Relaxed crystal structures

Y2O2Te (I4/mmm), relaxed in HSE06:
{"group": "I4/mmm", "cell": {"a": 3.915, "c": 12.445}, "sites": [["Y", "4e", 0, 0, 0.3362], ["O", "4d", 0, 0.5, 0.25], ["Te", "2a", 0, 0, 0]]}

YCuOTe (P4/nmm), relaxed in HSE06:
{"group": "P4/nmm", "origin": 2, "cell": {"a": 3.983, "c": 9.41}, "sites": [["Y", "2c", 0.25, 0.25, 0.1123], ["O", "2a", 0.75, 0.25, 0], ["Cu", "2b", 0.75, 0.25, 0.5], ["Te", "2c", 0.25, 0.25, 0.688]]}

ThOTe (P4/nmm), relaxed in HSE06:
{"group": "P4/nmm", "origin": 2, "cell": {"a": 4.016, "c": 9.095}, "sites": [["Th", "2c", 0.25, 0.25, 0.1443], ["O", "2a", 0.75, 0.25, 0], ["Te", "2c", 0.25, 0.25, 0.6766]]}

PdThOTe (P4/nmm), relaxed in HSE06:
{"group": "P4/nmm", "origin": 2, "cell": {"a": 4.138, "c": 8.898}, "sites": [["Th", "2c", 0.25, 0.25, 0.1445], ["O", "2a", 0.75, 0.25, 0], ["Pd", "2b", 0.75, 0.25, 0.5], ["Te", "2c", 0.25, 0.25, 0.6975]]}

Ba2CuInO3Te (P4/nmm), relaxed in HSE06:
{"group": "P4/nmm", "origin": 2, "cell": {"a": 4.265, "c": 17.214}, "sites": [["Cu", "2a", 0.75, 0.25, 0], ["Te", "2c", 0.25, 0.25, 0.0921], ["Ba", "2c", 0.25, 0.25, 0.8036], ["Ba", "2c", 0.25, 0.25, 0.5822], ["In", "2c", 0.25, 0.25, 0.3147], ["O", "4f", 0.75, 0.25, 0.2946], ["O", "2c", 0.25, 0.25, 0.4354]]}

Ba3Cu2Sc2O5Te2 (I4/mmm), relaxed in HSE06:
{"group": "I4/mmm", "cell": {"a": 4.232, "c": 29.154}, "sites": [["Ba", "2b", 0, 0, 0.5], ["Ba", "4e", 0, 0, 0.3664], ["Sc", "4e", 0, 0, 0.0673], ["O", "2a", 0, 0, 0], ["O", "8g", 0, 0.5, 0.0761], ["Cu", "4d", 0, 0.5, 0.25], ["Te", "4e", 0, 0, 0.195]]}

Ba3Cu2ScInO5Te2 (Cmcm), relaxed in HSE06:
{"group": "Cmcm", "cell": {"a": 6.016, "b": 29.263, "c": 6.016}, "sites": [["Ba", "4c", 0, 0.75, 0.25], ["Ba", "4c", 0, 0.8843, 0.25], ["Ba", "4c", 0, 0.6157, 0.25], ["In", "4c", 0, 0.3198, 0.25], ["Sc", "4c", 0, 0.1826, 0.25], ["O", "4c", 0, 0.2487, 0.25], ["O", "16h", 0.2537, 0.3273, 0.5037], ["Cu", "8e", 0.249, 0, 0], ["Te", "4c", 0, 0.4456, 0.25], ["Te", "4c", 0, 0.0544, 0.25]]}

Ba3Cu2ScInO5Te2 (Cmmm), relaxed in HSE06:
{"group": "Cmmm", "cell": {"a": 6.013, "b": 29.289, "c": 6.013}, "sites": [["Ba", "2b", 0.5, 0, 0], ["Ba", "2d", 0, 0, 0.5], ["Ba", "4j", 0, 0.1344, 0.5], ["Ba", "4i", 0, 0.3656, 0], ["In", "4i", 0, 0.0701, 0], ["Sc", "4j", 0, 0.4326, 0.5], ["O", "2a", 0, 0, 0], ["O", "2c", 0.5, 0, 0.5], ["O", "16r", 0.2547, 0.0774, 0.2547], ["Cu", "8m", 0.25, 0.25, 0.2509], ["Te", "4i", 0, 0.1956, 0], ["Te", "4j", 0, 0.3043, 0.5]]}

Sr2Cu2ZnO2Te2 (I4/mmm), relaxed in r2SCAN:
{"group": "I4/mmm", "cell": {"a": 4.151, "c": 19.692}, "sites": [["Sr", "4e", 0, 0, 0.4187], ["Zn", "2a", 0, 0, 0], ["O", "4c", 0, 0.5, 0], ["Cu", "4d", 0, 0.5, 0.25], ["Te", "4e", 0, 0, 0.1673]]}

Ba3Cu2ScInO5Te2 (C2/m), relaxed in HSE06:
{"group": "C2/m", "cell": {"a": 29.522, "b": 4.266, "c": 8.5, "beta": 98.28}, "sites": [["Ba", "2b", 0, 0.5, 0], ["Ba", "2d", 0, 0.5, 0.5], ["Ba", "4i", 0.6345, 0, 0.0654], ["Ba", "4i", 0.6343, 0, 0.5692], ["In", "4i", 0.0698, 0, 0.2848], ["Sc", "4i", 0.0676, 0, 0.7838], ["O", "4i", 0.9986, 0, 0.2489], ["O", "4i", 0.5773, 0, 0.2885], ["O", "4i", 0.5772, 0, 0.7885], ["O", "4i", 0.0773, 0, 0.5424], ["O", "4i", 0.0775, 0, 0.0348], ["Cu", "4i", 0.2499, 0, 0.125], ["Cu", "4i", 0.2504, 0, 0.6247], ["Te", "4i", 0.1953, 0, 0.3481], ["Te", "4i", 0.1958, 0, 0.8474]]}

Ba3Cu2ScInO5Te2 (Cmce), relaxed in HSE06:
{"group": "Cmce", "cell": {"a": 6.02, "b": 29.235, "c": 12.042}, "sites": [["Ba", "8f", 0, 0.251, 0.374], ["Ba", "8f", 0, 0.3846, 0.3759], ["Ba", "8f", 0, 0.384, 0.8737], ["In", "8f", 0, 0.32, 0.1219], ["Sc", "8f", 0, 0.3173, 0.6273], ["O", "8f", 0, 0.2489, 0.1262], ["O", "8e", 0.25, 0.3276, 0.25], ["O", "8e", 0.25, 0.6729, 0.25], ["O", "16g", 0.2546, 0.3273, 0.9971], ["Cu", "8d", 0.2509, 0, 0], ["Cu", "8e", 0.25, -0.0004, 0.25], ["Te", "8f", 0, 0.4452, 0.1246], ["Te", "8f", 0, 0.4461, 0.6254]]}

Ba3Cu2ScInO5Te2 (I4mm), relaxed in HSE06:
{"group": "I4mm", "cell": {"a": 4.26, "c": 29.215}, "sites": [["Ba", "2a", 0, 0, 0.5], ["Ba", "2a", 0, 0, 0.6364], ["Ba", "2a", 0, 0, 0.3676], ["In", "2a", 0, 0, 0.0706], ["Sc", "2a", 0, 0, 0.9333], ["O", "2a", 0, 0, 0.9995], ["O", "4b", 0, 0.5, 0.0792], ["O", "4b", 0, 0.5, 0.9243], ["Cu", "4b", 0, 0.5, 0.2518], ["Te", "2a", 0, 0, 0.1972], ["Te", "2a", 0, 0, 0.8059]]}
